Relaxed structures from a DFT study of Sr in place of Al at the 180° domain wall on (10-10) in wurtzite AlN

They can include metastable forms and reference structures, such as a clean host or a free molecule. Learned potentials proposed many of the starting structures, and made any amorphous part.

The defect with the wall at one place (Al107N108Sr, charge -1), relaxed in r2SCAN+rVV10:
216
Lattice="9.9454 0 0 0 9.3111 0 -0.0006 1.5534 24.2525" pbc="T T T"
N 2.716 2.241 0.95
Al 4.634 2.241 0.951
N 7.686 2.243 0.957
Al 9.604 2.24 0.96
N 2.717 5.346 0.957
Al 4.636 5.346 0.958
N 7.683 5.346 0.967
Al 9.601 5.346 0.981
N 2.715 8.45 0.951
Al 4.635 8.45 0.951
N 7.686 8.449 0.957
Al 9.605 8.451 0.961
N 0.245 0.691 1.828
Al 2.132 0.69 1.805
N 5.217 0.69 1.821
Al 7.103 0.69 1.808
N 0.246 3.789 1.833
Al 2.132 3.792 1.807
N 5.216 3.791 1.824
Al 7.101 3.792 1.812
N 0.246 6.901 1.833
Al 2.132 6.899 1.808
N 5.216 6.9 1.825
Al 7.101 6.899 1.812
N 2.724 0.691 3.606
Al 4.618 0.691 3.611
N 7.695 0.691 3.608
Al 9.591 0.691 3.614
N 2.724 3.792 3.607
Al 4.618 3.792 3.613
N 7.695 3.792 3.611
Al 9.591 3.791 3.617
N 2.723 6.898 3.608
Al 4.618 6.899 3.613
N 7.695 6.899 3.612
Al 9.591 6.9 3.617
N 0.237 2.241 4.501
Al 2.132 2.241 4.491
N 5.209 2.241 4.5
Al 7.104 2.241 4.494
N 0.236 5.345 4.496
Al 2.132 5.345 4.489
N 5.209 5.345 4.497
Al 7.104 5.345 4.492
N 0.237 8.452 4.498
Al 2.132 8.451 4.489
N 5.21 8.451 4.498
Al 7.104 8.451 4.492
N 2.731 2.242 6.283
Al 4.617 2.242 6.297
N 7.703 2.242 6.285
Al 9.59 2.242 6.296
N 2.732 5.344 6.279
Al 4.617 5.344 6.294
N 7.703 5.345 6.283
Al 9.59 5.344 6.291
N 2.732 8.452 6.28
Al 4.617 8.451 6.294
N 7.703 8.451 6.283
Al 9.59 8.452 6.291
N 0.23 0.69 7.147
Al 2.147 0.69 7.149
N 0.229 3.795 7.146
Al 2.147 3.794 7.148
N 0.234 6.898 7.132
Al 2.152 6.898 7.14
N 5.197 6.898 7.147
Al 7.117 6.898 7.145
N 5.199 0.691 7.153
Al 7.118 0.691 7.152
N 5.199 3.794 7.153
Al 7.118 3.794 7.151
Al 0.323 0.689 9.026
N 2.244 0.69 9.022
Al 5.297 0.691 9.034
N 7.215 0.691 9.023
Al 0.323 3.796 9.025
N 2.244 3.795 9.021
Al 5.298 3.794 9.034
N 7.215 3.794 9.022
Al 0.327 6.898 9.004
N 2.247 6.898 9.012
Al 5.297 6.898 9.027
N 7.212 6.898 9.013
Al 2.824 2.243 9.889
N 4.712 2.243 9.893
Al 7.797 2.243 9.889
N 9.682 2.243 9.871
Al 2.828 5.349 9.883
N 4.712 5.349 9.887
Al 7.797 5.35 9.882
N 9.684 5.358 9.862
Al 2.828 8.447 9.884
N 4.712 8.447 9.887
Al 7.797 8.446 9.882
N 9.684 8.437 9.862
Al 0.327 2.243 11.673
N 2.225 2.243 11.676
Al 5.309 2.243 11.696
N 7.205 2.243 11.681
Al 0.343 5.371 11.653
N 2.236 5.356 11.673
Al 5.308 5.35 11.687
N 7.199 5.353 11.666
Al 0.343 8.425 11.653
N 2.236 8.441 11.673
Al 5.308 8.446 11.687
N 7.199 8.443 11.667
N 9.693 3.836 12.484
N 9.693 9.96 12.483
Al 2.81 3.797 12.574
N 4.705 3.801 12.561
Al 7.8 3.804 12.569
Al 2.82 6.898 12.588
N 4.717 6.898 12.581
Al 7.787 6.898 12.578
N 9.689 6.898 12.57
Al 2.81 9.999 12.574
N 4.705 9.995 12.56
Al 7.8 9.992 12.569
Al 0.309 3.803 14.28
N 7.178 3.841 14.339
Al 0.309 9.994 14.281
N 7.178 9.956 14.339
N 2.227 3.784 14.368
Al 5.312 3.822 14.353
Al 0.326 6.898 14.38
N 2.222 6.898 14.374
Al 5.303 6.898 14.383
N 7.205 6.898 14.365
N 2.227 10.012 14.368
Al 5.312 9.975 14.353
N 9.528 2.243 14.854
Al 2.925 2.243 15.242
N 4.809 2.243 15.207
Al 7.726 2.243 15.198
Al 2.8 5.339 15.28
N 4.697 5.35 15.273
Al 7.793 5.348 15.274
N 9.699 5.333 15.272
N 4.697 8.447 15.273
Al 7.793 8.449 15.274
Al 2.8 8.457 15.28
N 9.698 8.463 15.272
Sr 0.346 2.244 17.026
N 7.183 5.378 17.047
N 7.183 8.419 17.047
N 2.696 2.243 17.066
Al 5.249 2.243 17.07
N 7.234 2.243 17.059
N 2.231 5.332 17.077
Al 0.315 5.375 17.106
Al 5.314 5.372 17.065
Al 0.315 8.423 17.106
Al 5.314 8.425 17.065
N 2.231 8.465 17.077
Al 2.926 3.817 17.985
N 4.811 3.843 18.007
Al 7.737 3.84 18.003
Al 2.804 6.899 17.972
N 4.699 6.899 17.979
Al 7.813 6.898 17.965
N 9.702 6.899 17.983
Al 2.926 9.981 17.985
N 4.811 9.954 18.006
Al 7.737 9.958 18.002
N 9.547 4.079 18.165
N 9.547 9.719 18.165
Al 0.314 3.85 19.816
N 2.235 3.801 19.762
Al 5.316 3.803 19.802
N 7.185 3.796 19.823
Al 0.32 6.899 19.783
N 2.225 6.899 19.773
Al 5.307 6.899 19.765
N 7.211 6.899 19.768
Al 0.315 9.948 19.816
N 2.235 9.997 19.762
Al 5.316 9.995 19.802
N 7.186 10.002 19.823
Al 2.811 2.243 20.649
N 4.704 2.243 20.676
Al 7.806 2.243 20.666
N 9.704 2.243 20.681
Al 2.82 5.351 20.662
N 4.713 5.358 20.684
Al 7.811 5.35 20.67
Al 2.82 8.446 20.662
N 4.713 8.44 20.684
Al 7.811 8.447 20.67
N 9.698 5.381 20.75
N 9.698 8.417 20.75
Al 0.341 2.243 22.471
N 2.228 2.243 22.459
Al 5.315 2.243 22.462
N 7.203 2.243 22.472
N 2.235 5.349 22.47
Al 0.348 5.359 22.507
Al 5.316 5.351 22.469
N 7.201 5.353 22.474
Al 0.348 8.439 22.507
N 2.235 8.449 22.47
Al 5.316 8.446 22.469
N 7.201 8.445 22.474
Al 2.817 3.793 23.318
N 4.735 3.795 23.333
Al 7.788 3.797 23.324
N 9.709 3.793 23.348
Al 2.821 6.899 23.327
N 4.736 6.899 23.344
Al 7.792 6.899 23.336
Al 2.817 10.005 23.319
N 4.735 10.003 23.334
Al 7.788 10.001 23.325
N 9.709 10.005 23.348
N 9.712 6.899 23.381

The defect with the wall at one place (Al107N108Sr, charge -1), relaxed in r2SCAN+rVV10:
216
Lattice="9.9454 0 0 0 9.3111 0 -0.0006 1.5534 24.2525" pbc="T T T"
N 2.728 2.241 0.921
Al 4.643 2.241 0.935
N 7.694 2.241 0.92
Al 9.613 2.241 0.912
N 2.725 5.345 0.931
Al 4.643 5.345 0.943
N 7.696 5.344 0.93
Al 9.617 5.343 0.934
N 2.725 8.448 0.93
Al 4.643 8.448 0.942
N 7.696 8.449 0.929
Al 9.617 8.45 0.933
N 0.257 0.702 1.77
Al 2.143 0.693 1.79
N 5.228 0.692 1.795
Al 7.112 0.692 1.792
N 0.257 3.78 1.77
Al 2.143 3.789 1.79
N 5.228 3.79 1.795
Al 7.112 3.79 1.792
N 0.258 6.897 1.78
Al 2.143 6.897 1.797
N 5.228 6.897 1.801
Al 7.116 6.897 1.797
N 2.741 0.696 3.575
Al 4.632 0.694 3.595
N 7.704 0.699 3.581
Al 9.597 0.715 3.561
N 2.741 3.786 3.575
Al 4.632 3.789 3.595
N 7.704 3.784 3.581
Al 9.598 3.768 3.561
N 2.735 6.897 3.589
Al 4.631 6.897 3.604
N 7.715 6.897 3.584
Al 9.613 6.897 3.581
N 0.248 5.304 4.391
N 0.248 8.49 4.391
N 0.251 2.241 4.479
Al 2.153 2.241 4.486
N 5.223 2.241 4.489
Al 7.121 2.241 4.496
Al 2.14 5.336 4.477
N 5.235 5.338 4.469
Al 7.13 5.343 4.483
Al 2.14 8.458 4.477
N 5.235 8.455 4.469
Al 7.13 8.451 4.483
N 2.763 5.299 6.247
Al 9.631 5.337 6.189
N 2.763 8.495 6.247
Al 9.631 8.457 6.189
N 2.735 2.241 6.273
Al 4.637 2.241 6.291
N 7.718 2.241 6.282
Al 9.614 2.241 6.289
Al 4.628 5.318 6.261
N 7.713 5.355 6.277
N 7.713 8.439 6.277
Al 4.628 8.476 6.261
N 0.412 6.897 6.761
Al 2.214 6.897 7.106
N 5.131 6.897 7.117
N 0.241 0.676 7.18
Al 2.147 0.691 7.182
N 5.243 0.693 7.181
Al 7.14 0.683 7.188
N 0.241 3.807 7.18
Al 2.147 3.792 7.182
N 5.243 3.79 7.181
Al 7.14 3.8 7.188
Al 7.014 6.897 7.151
Sr 9.594 6.897 8.931
N 2.756 0.721 8.956
Al 4.625 0.715 8.973
N 7.708 0.675 8.986
Al 9.624 0.717 9.014
N 2.756 3.762 8.956
Al 4.625 3.768 8.973
N 7.708 3.808 8.986
Al 9.624 3.766 9.014
N 2.705 6.897 8.968
Al 4.688 6.897 8.978
N 7.245 6.897 8.975
N 0.238 2.242 9.891
Al 2.127 2.242 9.873
N 5.241 2.242 9.887
Al 7.135 2.242 9.88
Al 2.203 5.301 9.911
N 5.129 5.298 9.915
Al 7.014 5.324 9.894
Al 2.203 8.494 9.911
N 5.129 8.496 9.915
Al 7.014 8.47 9.894
N 0.392 5.062 10.073
N 0.392 8.732 10.073
N 2.729 2.242 11.677
Al 4.633 2.242 11.674
N 7.714 2.242 11.681
Al 9.62 2.242 11.691
N 2.754 5.345 11.731
Al 4.623 5.338 11.71
N 7.704 5.34 11.671
Al 9.625 5.292 11.724
N 2.754 8.45 11.732
Al 4.624 8.457 11.71
N 7.705 8.455 11.671
Al 9.625 8.503 11.724
Al 2.129 3.79 12.578
N 5.226 3.783 12.592
Al 7.12 3.79 12.57
N 0.235 6.897 12.589
Al 2.134 6.897 12.574
N 5.235 6.897 12.585
Al 7.128 6.897 12.558
Al 2.129 10.005 12.578
N 5.226 10.012 12.592
Al 7.12 10.005 12.57
N 0.241 3.76 12.659
N 0.241 10.035 12.658
N 2.739 3.788 14.383
Al 4.624 3.789 14.378
N 7.704 3.792 14.379
Al 9.591 3.782 14.415
N 2.736 6.897 14.381
Al 4.624 6.897 14.37
N 7.711 6.897 14.368
Al 9.598 6.897 14.379
N 2.739 10.007 14.382
Al 4.624 10.006 14.377
N 7.705 10.003 14.379
Al 9.591 10.013 14.415
Al 2.147 2.242 15.244
Al 7.118 2.242 15.235
Al 2.151 5.344 15.233
N 5.205 5.346 15.242
Al 7.122 5.348 15.227
N 5.204 8.449 15.242
Al 7.122 8.447 15.227
Al 2.151 8.451 15.233
N 0.227 2.242 15.289
N 5.204 2.242 15.252
N 0.23 5.348 15.257
N 0.23 8.447 15.256
Al 0.339 2.242 17.141
N 2.257 2.242 17.128
Al 5.304 2.242 17.119
N 7.223 2.242 17.118
Al 0.335 5.347 17.122
N 2.253 5.345 17.118
Al 5.305 5.346 17.112
N 7.224 5.346 17.111
Al 0.335 8.448 17.121
Al 5.305 8.449 17.111
N 7.224 8.449 17.111
N 2.253 8.45 17.118
Al 2.838 3.796 17.973
N 4.724 3.796 17.985
Al 7.808 3.795 17.968
N 9.694 3.798 17.993
Al 2.837 6.898 17.968
N 4.723 6.898 17.982
Al 7.808 6.898 17.966
N 9.694 6.898 17.988
Al 2.838 9.999 17.973
N 4.724 9.999 17.985
Al 7.808 10 17.968
N 9.694 9.997 17.993
Al 0.349 3.796 19.778
N 2.245 3.795 19.773
Al 5.322 3.795 19.774
N 7.217 3.795 19.769
Al 0.349 6.899 19.774
N 2.245 6.899 19.769
Al 5.322 6.898 19.771
N 7.216 6.899 19.766
Al 0.349 9.999 19.778
N 2.245 10 19.772
Al 5.322 10 19.774
N 7.216 10 19.768
Al 7.808 2.241 20.649
Al 7.808 5.348 20.65
Al 2.836 2.242 20.652
N 4.731 2.242 20.658
N 9.703 2.241 20.657
Al 2.836 5.348 20.652
N 4.73 5.347 20.658
N 9.703 5.349 20.658
Al 2.836 8.449 20.654
N 4.731 8.449 20.66
Al 7.808 8.449 20.652
N 9.703 8.448 20.662
N 2.237 2.241 22.444
N 7.207 2.24 22.44
N 2.237 5.348 22.444
N 7.207 5.349 22.441
N 2.237 8.45 22.446
N 7.209 8.45 22.444
Al 0.35 2.241 22.451
Al 5.322 2.241 22.454
Al 0.35 5.348 22.452
Al 5.322 5.348 22.455
Al 0.35 8.449 22.457
Al 5.323 8.45 22.457
Al 2.823 3.795 23.306
N 4.742 3.794 23.307
Al 7.788 3.795 23.301
N 9.706 3.794 23.293
Al 2.822 6.898 23.313
N 4.74 6.898 23.314
Al 7.792 6.898 23.31
N 9.71 6.897 23.308
Al 2.821 10.002 23.312
N 4.74 10.001 23.313
Al 7.792 10.002 23.309
N 9.71 10.002 23.307

The defect with the wall at one place (Al107N108Sr, charge -1), relaxed in r2SCAN+rVV10:
216
Lattice="9.9454 0 0 0 9.3111 0 -0.0006 1.5534 24.2525" pbc="T T T"
N 2.716 2.241 0.934
Al 4.634 2.241 0.941
N 7.687 2.241 0.935
Al 9.606 2.24 0.939
N 2.716 5.348 0.935
Al 4.634 5.348 0.941
N 7.686 5.348 0.935
Al 9.606 5.349 0.94
N 2.716 8.449 0.938
Al 4.634 8.449 0.944
N 7.687 8.449 0.938
Al 9.606 8.449 0.945
N 0.246 0.69 1.801
Al 2.132 0.691 1.798
N 5.218 0.691 1.804
Al 7.104 0.69 1.798
N 0.247 3.794 1.787
Al 2.133 3.794 1.792
N 5.218 3.794 1.798
Al 7.103 3.794 1.791
N 0.246 6.898 1.802
Al 2.132 6.898 1.798
N 5.218 6.897 1.804
Al 7.104 6.898 1.799
N 2.725 0.691 3.591
Al 4.621 0.69 3.602
N 7.698 0.691 3.59
Al 9.594 0.691 3.599
N 2.728 3.794 3.582
Al 4.62 3.794 3.593
N 7.696 3.794 3.58
Al 9.591 3.794 3.576
N 2.725 6.897 3.591
Al 4.621 6.898 3.602
N 7.698 6.897 3.591
Al 9.595 6.898 3.6
Al 2.135 2.247 4.478
N 5.213 2.246 4.474
Al 7.107 2.245 4.476
N 0.241 2.255 4.455
N 0.241 5.334 4.455
Al 2.135 5.341 4.478
N 5.213 5.342 4.474
Al 7.107 5.343 4.476
N 0.234 8.45 4.474
Al 2.128 8.45 4.482
N 5.218 8.45 4.476
Al 7.114 8.45 4.486
N 7.705 2.249 6.26
N 2.742 2.257 6.263
Al 4.622 2.252 6.278
Al 9.594 2.26 6.251
N 2.742 5.332 6.264
Al 4.622 5.336 6.278
N 7.705 5.34 6.26
Al 9.593 5.328 6.251
N 2.742 8.45 6.261
Al 4.622 8.45 6.278
N 7.706 8.45 6.279
Al 9.598 8.45 6.297
N 0.271 0.729 7.05
N 0.271 6.86 7.05
Al 2.169 0.697 7.127
N 5.191 0.698 7.121
Al 7.114 0.701 7.138
N 0.223 3.794 7.141
N 5.207 3.794 7.146
Al 2.169 6.892 7.127
N 5.191 6.891 7.121
Al 7.114 6.888 7.138
Al 2.143 3.794 7.151
Al 7.125 3.794 7.15
Al 0.287 0.705 8.919
Al 0.287 6.884 8.919
N 2.232 0.68 9.012
Al 5.291 0.72 9.008
N 7.171 0.741 9.001
Al 0.309 3.795 9.036
N 2.225 3.795 9.026
Al 5.291 3.795 9.035
N 7.216 3.795 9.02
N 7.171 6.848 9.001
N 2.232 6.909 9.012
Al 5.291 6.869 9.008
N 9.504 8.45 9.43
N 4.791 8.45 9.833
Al 7.719 8.45 9.808
Al 2.797 2.235 9.897
N 4.684 2.249 9.899
Al 7.791 2.244 9.899
N 9.686 2.227 9.899
N 4.684 5.34 9.899
Al 7.791 5.345 9.899
Al 2.797 5.354 9.897
N 9.686 5.362 9.899
Al 2.917 8.45 9.857
Sr 0.331 8.45 11.615
N 2.227 2.229 11.701
Al 0.316 2.269 11.736
Al 5.311 2.267 11.695
N 7.178 2.274 11.677
Al 0.316 5.321 11.736
Al 5.311 5.322 11.695
N 7.178 5.316 11.677
N 2.227 5.361 11.701
N 2.678 8.45 11.689
Al 5.248 8.45 11.696
N 7.232 8.45 11.68
Al 2.798 3.795 12.595
N 4.693 3.795 12.603
Al 7.805 3.795 12.592
N 9.696 3.795 12.606
Al 2.914 6.88 12.608
N 4.802 6.853 12.628
Al 7.733 6.856 12.626
Al 2.914 10.02 12.608
N 4.802 10.048 12.629
Al 7.734 10.045 12.626
N 9.548 0.965 12.784
N 9.548 6.624 12.783
Al 0.316 3.795 14.406
N 2.22 3.795 14.397
Al 5.302 3.795 14.389
N 7.205 3.795 14.394
Al 0.312 6.848 14.436
N 2.23 6.893 14.389
Al 5.311 6.891 14.423
N 7.18 6.899 14.445
N 2.23 10.008 14.389
Al 5.311 10.01 14.423
N 7.18 10.002 14.445
Al 0.312 10.053 14.436
Al 2.81 2.247 15.292
Al 7.801 2.246 15.299
N 4.707 2.254 15.307
Al 2.81 5.343 15.292
N 4.707 5.336 15.307
Al 7.801 5.344 15.299
Al 2.803 8.45 15.281
N 4.699 8.45 15.3
Al 7.797 8.451 15.295
N 9.697 8.45 15.306
N 9.691 2.275 15.37
N 9.691 5.315 15.37
N 2.235 2.245 17.099
Al 5.306 2.247 17.086
N 7.2 2.248 17.1
Al 0.337 2.255 17.122
Al 0.337 5.335 17.122
N 2.235 5.345 17.099
Al 5.306 5.343 17.086
N 7.2 5.342 17.1
Al 0.332 8.451 17.088
N 2.229 8.451 17.089
Al 5.306 8.451 17.079
N 7.204 8.451 17.099
Al 2.826 3.795 17.984
N 4.719 3.795 17.993
Al 7.795 3.795 17.987
N 9.69 3.795 18.027
Al 2.823 6.901 17.975
N 4.719 6.899 17.984
Al 7.794 6.897 17.978
N 9.691 6.901 17.997
Al 2.823 10.001 17.975
N 4.719 10.002 17.983
Al 7.794 10.004 17.978
N 9.691 10.001 17.997
Al 0.338 3.795 19.794
N 2.236 3.795 19.782
Al 5.309 3.795 19.774
N 7.205 3.795 19.784
Al 0.336 6.901 19.777
N 2.235 6.9 19.775
Al 5.309 6.899 19.768
N 7.207 6.898 19.777
Al 0.336 10.001 19.776
N 2.235 10.002 19.774
Al 5.309 10.002 19.767
N 7.207 10.003 19.776
Al 2.829 2.241 20.658
N 4.722 2.241 20.667
Al 7.8 2.242 20.66
N 9.694 2.239 20.677
Al 2.829 5.349 20.658
N 4.722 5.349 20.667
Al 7.8 5.348 20.66
N 9.694 5.351 20.677
Al 2.828 8.451 20.656
N 4.722 8.451 20.665
Al 7.8 8.451 20.656
N 9.694 8.451 20.672
Al 0.342 2.241 22.464
N 2.229 2.242 22.453
Al 5.314 2.242 22.459
N 7.2 2.242 22.453
Al 0.342 5.349 22.465
N 2.229 5.348 22.453
Al 5.314 5.348 22.459
N 7.2 5.348 22.454
Al 0.342 8.452 22.461
N 2.229 8.452 22.451
Al 5.314 8.452 22.457
N 7.2 8.452 22.451
Al 2.814 3.795 23.313
N 4.732 3.795 23.318
Al 7.785 3.795 23.313
N 9.704 3.795 23.318
Al 2.814 6.901 23.313
N 4.732 6.9 23.318
Al 7.785 6.901 23.313
N 9.704 6.901 23.319
Al 2.814 10.002 23.315
N 4.732 10.002 23.32
Al 7.785 10.002 23.315
N 9.704 10.002 23.323

The defect with the wall at one place (Al107N108Sr, charge -1), relaxed in r2SCAN+rVV10:
216
Lattice="9.9454 0 0 0 9.3111 0 -0.0006 1.5534 24.2525" pbc="T T T"
N 2.716 2.24 0.933
Al 4.634 2.241 0.941
N 7.687 2.241 0.935
Al 9.606 2.24 0.936
N 2.716 5.348 0.933
Al 4.634 5.347 0.941
N 7.687 5.347 0.936
Al 9.606 5.349 0.936
N 2.716 8.449 0.936
Al 4.634 8.449 0.943
N 7.687 8.449 0.939
Al 9.606 8.449 0.943
N 0.248 0.691 1.796
Al 2.134 0.69 1.796
N 5.22 0.69 1.804
Al 7.106 0.69 1.8
N 0.249 3.794 1.782
Al 2.135 3.794 1.79
N 5.219 3.794 1.8
Al 7.104 3.794 1.793
N 0.248 6.897 1.797
Al 2.134 6.897 1.797
N 5.22 6.898 1.805
Al 7.106 6.898 1.8
N 2.731 0.691 3.586
Al 4.624 0.69 3.601
N 7.702 0.691 3.591
Al 9.598 0.693 3.592
N 2.733 3.794 3.577
Al 4.623 3.794 3.596
N 7.699 3.794 3.582
Al 9.593 3.794 3.568
N 2.731 6.897 3.587
Al 4.624 6.898 3.602
N 7.702 6.897 3.591
Al 9.598 6.895 3.593
N 0.246 2.257 4.447
N 0.246 5.331 4.447
Al 2.144 2.247 4.477
N 5.218 2.244 4.478
Al 7.112 2.244 4.483
Al 2.144 5.341 4.477
N 5.218 5.344 4.479
Al 7.112 5.343 4.483
N 0.248 8.45 4.458
Al 2.144 8.45 4.481
N 5.221 8.45 4.482
Al 7.12 8.45 4.49
Al 9.598 2.271 6.236
Al 9.598 5.317 6.237
Al 4.635 2.244 6.28
N 2.742 2.252 6.257
N 7.702 2.251 6.267
N 2.742 5.336 6.257
Al 4.635 5.344 6.28
N 7.702 5.337 6.267
N 2.737 8.45 6.266
Al 4.637 8.45 6.283
N 7.719 8.45 6.273
Al 9.621 8.45 6.262
N 0.253 0.739 7.063
N 0.253 6.849 7.063
Al 2.142 0.7 7.151
N 5.238 0.692 7.157
Al 7.128 0.691 7.168
N 0.247 3.794 7.163
Al 2.145 3.794 7.167
N 5.219 3.794 7.173
Al 7.114 3.794 7.178
Al 2.142 6.889 7.151
N 5.238 6.897 7.157
Al 7.128 6.897 7.168
N 2.786 0.729 8.916
Al 9.631 0.708 8.86
N 2.786 6.86 8.916
Al 9.631 6.881 8.86
Al 4.652 0.701 8.963
N 7.729 0.694 8.962
N 2.729 3.794 8.963
Al 4.618 3.794 8.975
N 7.719 3.794 8.965
Al 9.608 3.794 8.98
Al 4.652 6.888 8.963
N 7.729 6.895 8.962
N 0.402 8.45 9.388
Al 2.229 8.45 9.747
N 0.235 2.225 9.838
Al 2.157 2.231 9.834
N 5.21 2.248 9.833
Al 7.132 2.245 9.848
N 5.21 5.34 9.832
Al 7.132 5.344 9.848
N 0.235 5.364 9.838
Al 2.157 5.358 9.834
N 5.237 8.45 9.822
Al 7.134 8.45 9.849
N 2.547 8.45 11.595
N 2.247 2.238 11.713
Al 5.284 2.262 11.72
N 7.172 2.275 11.718
Al 5.284 5.327 11.72
N 7.172 5.314 11.717
N 2.247 5.351 11.713
Sr 0.089 8.45 11.658
Al 5.228 8.45 11.715
Al 0.316 2.276 11.753
Al 0.316 5.314 11.752
N 7.252 8.45 11.751
Al 2.802 3.795 12.591
N 4.684 3.795 12.607
Al 7.811 3.795 12.593
N 9.69 3.795 12.601
Al 2.86 6.907 12.56
N 4.752 6.871 12.622
Al 2.86 9.994 12.56
N 4.752 10.029 12.622
Al 7.717 6.824 12.663
Al 7.717 10.076 12.663
N 9.525 1.016 12.82
N 9.526 6.573 12.82
Al 0.304 3.795 14.409
N 2.206 3.795 14.393
Al 5.298 3.795 14.395
N 7.199 3.795 14.4
N 2.218 6.898 14.375
Al 5.278 6.894 14.423
N 2.218 10.002 14.375
Al 5.278 10.007 14.423
Al 0.307 6.841 14.452
N 7.149 6.894 14.463
N 7.149 10.007 14.463
Al 0.307 10.06 14.452
Al 2.796 2.246 15.282
Al 7.789 2.248 15.31
N 4.692 2.255 15.305
Al 2.796 5.344 15.282
N 4.692 5.335 15.305
Al 7.789 5.341 15.31
Al 2.785 8.45 15.276
N 4.679 8.45 15.304
Al 7.774 8.45 15.302
N 9.678 8.45 15.304
N 9.68 2.279 15.383
N 9.68 5.311 15.383
N 2.226 2.244 17.095
Al 5.293 2.247 17.086
N 7.187 2.249 17.108
Al 0.329 2.257 17.13
Al 0.329 5.333 17.13
N 2.226 5.346 17.095
Al 5.293 5.343 17.086
N 7.188 5.341 17.108
Al 0.317 8.45 17.09
N 2.215 8.45 17.086
Al 5.294 8.45 17.082
N 7.192 8.45 17.105
Al 2.817 3.795 17.98
N 4.709 3.795 17.992
Al 7.785 3.795 17.993
N 9.681 3.795 18.035
Al 2.812 6.901 17.973
N 4.708 6.899 17.984
Al 7.783 6.896 17.982
N 9.681 6.901 18
Al 2.812 10 17.973
N 4.708 10.002 17.984
Al 7.783 10.005 17.982
N 9.681 10.001 18
Al 0.332 3.795 19.799
N 2.23 3.795 19.78
Al 5.301 3.795 19.774
N 7.197 3.795 19.789
Al 0.328 6.901 19.779
N 2.227 6.9 19.774
Al 5.301 6.899 19.768
N 7.199 6.898 19.78
Al 0.329 10 19.778
N 2.227 10.002 19.773
Al 5.301 10.003 19.768
N 7.198 10.003 19.78
Al 2.823 2.241 20.657
N 4.715 2.241 20.667
Al 7.794 2.242 20.662
N 9.688 2.238 20.678
Al 2.822 5.349 20.657
N 4.715 5.349 20.667
Al 7.794 5.348 20.662
N 9.688 5.351 20.678
Al 2.822 8.451 20.655
N 4.715 8.451 20.665
Al 7.793 8.451 20.658
N 9.687 8.451 20.673
Al 0.339 2.24 22.464
N 2.226 2.242 22.452
Al 5.311 2.242 22.458
N 7.196 2.242 22.456
Al 0.339 5.349 22.465
N 2.226 5.348 22.453
Al 5.311 5.348 22.458
N 7.196 5.348 22.456
Al 0.338 8.452 22.461
N 2.225 8.451 22.45
Al 5.311 8.451 22.457
N 7.196 8.452 22.453
Al 2.812 3.795 23.312
N 4.73 3.795 23.317
Al 7.782 3.795 23.314
N 9.701 3.794 23.316
Al 2.812 6.9 23.312
N 4.73 6.9 23.318
Al 7.782 6.9 23.314
N 9.7 6.901 23.318
Al 2.812 10.002 23.314
N 4.73 10.002 23.32
Al 7.783 10.002 23.316
N 9.701 10.001 23.322
